Relaxed surfaces of Zr3B4Pb2 (P-3m1)

Miller indices refer to the conventional cell with roughly a = 3.2 Å, c = 14.9 Å. A slab's termination, or an adsorbate's site, needn't be the most stable one. Unless it was free, the lattice is the bulk crystal's, which may come from another functional.

A (21-32) slab (44 B, 22 Pb and 33 Zr atoms), relaxed in r2SCAN+rVV10 with the first 36 atoms held:
99
Lattice="8.5647 0 0 -2.4471 15.3082 0 0 0 26.225" pbc="T T F"
B 3.059 12.736 11.242
Zr 1.835 2.671 11.262
B 3.671 0.959 11.379
Zr 4.894 11.024 11.36
B 5.506 0.917 11.73
Pb 0 8.339 11.698
Zr 4.894 14.428 11.835
B -1.835 12.631 11.941
Pb 3.671 5.209 11.973
Zr 7.341 2.524 12.311
B 0 12.589 12.292
B 0.612 0.812 12.429
Zr 1.835 10.877 12.409
Pb 5.506 8.193 12.747
B 2.447 0.77 12.779
Zr 1.835 14.281 12.885
Pb 0.612 5.062 13.023
B 3.671 12.485 12.99
B 5.506 12.443 13.341
Zr 4.282 2.377 13.361
B 6.118 0.665 13.478
Zr -1.224 10.731 13.458
B 7.953 0.623 13.829
Pb 2.447 8.046 13.796
Zr -1.224 14.135 13.934
B 0.612 12.338 14.04
Pb 6.118 4.915 14.072
Zr 1.224 2.231 14.41
B 2.447 12.296 14.39
B 3.059 0.519 14.527
Zr 4.282 10.584 14.508
Pb -0.612 7.899 14.846
B 4.894 0.477 14.878
Zr 4.282 13.988 14.984
Pb 3.059 4.769 15.121
B 6.118 12.191 15.089
Pb 3.692 8.878 7.265
B 0.807 1.373 7.7
Pb 7.559 6.204 7.669
Zr 0.058 15.003 7.749
Zr 2.517 2.86 8.018
B 1.916 13.225 8.09
Zr 5.457 11.687 8.184
B 3.58 13.157 8.235
Pb 0.56 8.96 8.27
B 4.292 1.337 8.412
Pb 4.253 5.712 8.422
B 6.017 1.336 8.738
Zr 5.491 14.893 8.675
B -1.226 13.115 8.871
Zr 7.95 2.775 8.978
B 0.592 13.001 9.147
Pb 6.107 8.84 9.284
Zr 2.458 11.292 9.261
B 1.274 1.185 9.358
Pb 1.327 5.289 9.561
B 3.063 1.169 9.709
Zr 2.464 14.746 9.793
B 4.286 12.93 9.886
Zr 4.895 2.837 10.201
B 6.114 12.916 10.209
Zr -0.642 11.178 10.288
B 6.728 1.098 10.366
Pb 3.074 8.4 10.454
B -0.002 1.058 10.686
Pb 6.78 5.351 10.67
Zr -0.614 14.558 10.82
B 1.219 12.757 10.91
B -0.612 12.145 15.43
Zr 6.743 2.101 15.475
B 0.007 0.378 15.568
Zr 1.235 10.374 15.576
B 1.844 0.339 15.889
Zr 1.219 13.844 16.017
B 3.055 12.058 16.117
Pb 4.635 7.767 16.245
B 5.504 0.215 16.544
Zr 3.68 1.961 16.501
Pb 0.001 4.467 16.492
B 4.896 12.055 16.454
Zr 6.704 10.279 16.576
B 7.315 0.166 16.885
B -0.013 11.905 17.1
Zr -1.822 13.733 17.126
B 1.819 11.848 17.403
B 2.563 0.124 17.513
Pb 5.574 4.418 17.518
Zr 0.651 1.599 17.668
Zr 3.664 10.338 17.767
B 4.283 0.029 17.853
Pb -0.655 7.705 17.9
B 5.549 11.789 18.102
Zr 3.67 13.584 18.091
Pb 2.483 4.456 18.367
B -1.328 11.646 18.361
Pb 2.357 7.663 18.46
B 5.344 15.275 18.536
Zr 6.054 1.412 18.58
Zr 0.606 10.473 18.813

A (21-32) slab (44 B, 22 Pb and 33 Zr atoms), relaxed in r2SCAN+rVV10 with the first 41 atoms held:
99
Lattice="8.5647 0 0 -2.4471 15.3082 0 0 0 27.8685" pbc="T T F"
B 2.447 0.77 11.73
Pb 5.506 8.193 11.698
Zr 1.835 14.281 11.835
B 3.671 12.485 11.941
Pb 0.612 5.062 11.973
Zr 4.282 2.377 12.311
B 5.506 12.443 12.292
B 6.118 0.665 12.429
Zr -1.224 10.731 12.409
Pb 2.447 8.046 12.747
B 7.953 0.623 12.779
Zr -1.224 14.135 12.885
Pb 6.118 4.915 13.023
B 0.612 12.338 12.99
B 2.447 12.296 13.341
Zr 1.224 2.231 13.361
B 3.059 0.519 13.478
Zr 4.282 10.584 13.458
B 4.894 0.477 13.829
Pb -0.612 7.899 13.796
Zr 4.282 13.988 13.934
B 6.118 12.191 14.04
Pb 3.059 4.769 14.072
Zr 6.729 2.084 14.41
B -0.612 12.149 14.39
B 0 0.372 14.527
Zr 1.224 10.437 14.508
Pb 4.894 7.753 14.846
B 1.835 0.33 14.878
Zr 1.224 13.841 14.984
Pb 0 4.622 15.121
B 3.059 12.045 15.089
B 4.894 12.003 15.44
Zr 3.671 1.937 15.459
B 5.506 0.225 15.577
Zr 6.729 10.291 15.557
B 7.341 0.183 15.928
Pb 1.835 7.606 15.895
Zr -1.835 13.695 16.033
B 0 11.898 16.139
Pb 5.506 4.475 16.171
Pb 0.601 9.265 7.217
Pb 6.238 8.66 8.22
Zr 2.498 11.546 8.27
B 1.376 1.207 8.667
B 3.002 1.189 8.728
Zr 2.526 14.753 8.787
B 4.298 12.948 8.927
Zr 4.932 2.639 9.135
Pb 3.066 8.553 9.195
Zr -0.654 11.341 9.217
B 6.047 12.861 9.286
B 6.707 1.092 9.41
B 0.002 1.084 9.622
Pb 6.676 5.559 9.656
Zr -0.646 14.521 9.765
B 1.261 12.792 9.907
Zr 1.883 2.712 10.31
Zr 4.878 11.012 10.265
B 3.055 12.765 10.266
B 3.686 0.936 10.369
Pb 0.061 8.438 10.393
Pb 3.684 5.192 10.545
B 5.507 0.896 10.733
Zr 4.906 14.445 10.78
B -1.851 12.616 10.946
Zr 7.327 2.533 11.216
B -0.002 12.592 11.257
B 0.623 0.822 11.385
Zr 1.834 10.883 11.359
Zr 0.613 1.785 16.51
B 1.824 11.846 16.484
B 2.449 0.076 16.611
Zr 3.685 10.135 16.652
B 4.298 0.052 16.923
B 5.505 11.772 17.135
Zr 3.658 13.532 17.089
Pb 7.327 7.475 17.324
Pb 2.386 4.229 17.475
B -1.239 11.732 17.499
Zr 6.134 1.656 17.604
Zr 0.564 9.956 17.558
B 5.509 15.211 17.603
B -1.261 15.184 17.961
Zr 0.646 13.455 18.103
Pb 4.336 7.109 18.213
B 2.445 11.584 18.246
B 4.304 11.575 18.458
B 2.518 15.115 18.583
Zr 3.101 1.327 18.652
Pb -0.619 4.114 18.674
Zr 6.08 10.029 18.733
B 4.267 15.028 18.941
B -0.555 11.479 19.14
Zr 6.039 13.223 19.082
B 1.071 11.461 19.201
Zr -0.051 1.122 19.599
Pb 4.774 4.008 19.649
Pb 1.846 3.403 20.651

A (21-33) slab (44 B, 22 Pb and 33 Zr atoms), relaxed in r2SCAN+rVV10 with the first 36 atoms held:
99
Lattice="8.5647 0 0 0.6118 15.4905 0 0 0 26.2522" pbc="T T F"
B 4.282 12.604 11.145
B 8.565 0.713 11.178
Zr 2.447 14.403 11.161
Zr 7.953 10.822 11.493
B 6.118 12.538 11.492
Pb 3.059 8.12 11.648
Pb 6.729 4.978 11.711
B 3.671 0.561 11.868
Zr 1.835 2.277 11.867
B 5.506 0.495 12.215
B 1.224 12.386 12.182
Zr 7.953 14.186 12.198
Zr 4.894 10.604 12.53
B 3.059 12.32 12.529
Pb 3.671 4.761 12.748
Pb 8.565 7.903 12.685
B 0.612 0.343 12.905
Zr 7.341 2.059 12.904
B 6.729 12.169 13.219
Zr 4.894 13.968 13.235
B 2.447 0.278 13.252
Zr 1.835 10.387 13.567
B 8.565 12.103 13.566
Pb 5.506 7.686 13.722
Pb 0.612 4.543 13.785
B 6.118 0.126 13.942
Zr 4.282 1.842 13.941
B 7.953 0.06 14.289
B 3.671 11.951 14.256
Zr 1.835 13.751 14.272
Zr 7.341 10.169 14.604
B 5.506 11.886 14.603
Pb 6.118 4.326 14.822
Pb 2.447 7.468 14.759
Zr 1.224 1.625 14.978
B 3.671 15.399 14.979
Pb 6.731 9.239 7.213
Zr 5.483 2.165 7.301
Pb 2.807 5.969 7.637
Pb 7.904 6.322 7.699
B 7.468 1.378 7.916
B 0.598 1.299 8.196
Zr 3.059 15.028 8.16
Zr 8.506 11.728 8.339
B 4.962 13.309 8.335
Pb 3.642 8.909 8.352
B 6.644 13.184 8.521
Zr 2.515 2.77 8.655
Pb 5.403 4.744 8.705
B 4.263 1.129 8.911
B 1.836 13.075 9.149
Zr 8.556 14.812 9.113
B 6.141 1.078 9.213
Pb 0.517 8.799 9.315
Zr 5.508 11.267 9.392
B 3.653 12.963 9.405
B 1.232 0.966 9.832
Zr 7.945 2.722 9.754
B 3.052 0.897 10.166
B 7.335 12.807 10.161
Zr 5.519 14.63 10.186
Pb 1.373 5.173 10.386
Pb 6.103 8.245 10.416
Zr 2.412 11.043 10.413
B 0.608 12.773 10.475
B 6.74 0.778 10.847
Zr 4.889 2.495 10.811
B 0.605 11.749 15.272
Zr 7.33 13.545 15.276
B 5.508 15.355 15.297
B 2.447 11.665 15.613
Zr 4.294 9.889 15.668
Zr 6.762 1.407 16.03
B 0.615 15.158 15.977
Pb 3.039 4.117 16.08
Pb 7.723 7.251 16.135
B 6.119 11.544 16.305
Zr 4.274 13.303 16.29
B 2.453 15.129 16.302
B 7.946 11.516 16.628
Zr 1.188 9.753 16.662
Zr 3.679 1.196 17.023
B 6.139 14.999 17.068
Pb 8.694 3.719 17.265
B 3.044 11.326 17.267
Zr 1.241 13.129 17.345
B 7.958 14.866 17.306
B 4.896 11.266 17.581
Pb 2.346 7.089 17.83
Zr 6.724 9.721 17.845
B 3.143 14.794 17.946
Pb 5.552 3.788 18.013
Zr 0.625 0.74 18.064
B 4.82 14.662 18.116
Pb 5.377 7.008 18.282
B 8.599 11.183 18.271
Zr 6.732 12.912 18.296
B 1.726 11.018 18.526
Zr 3.651 9.797 18.892
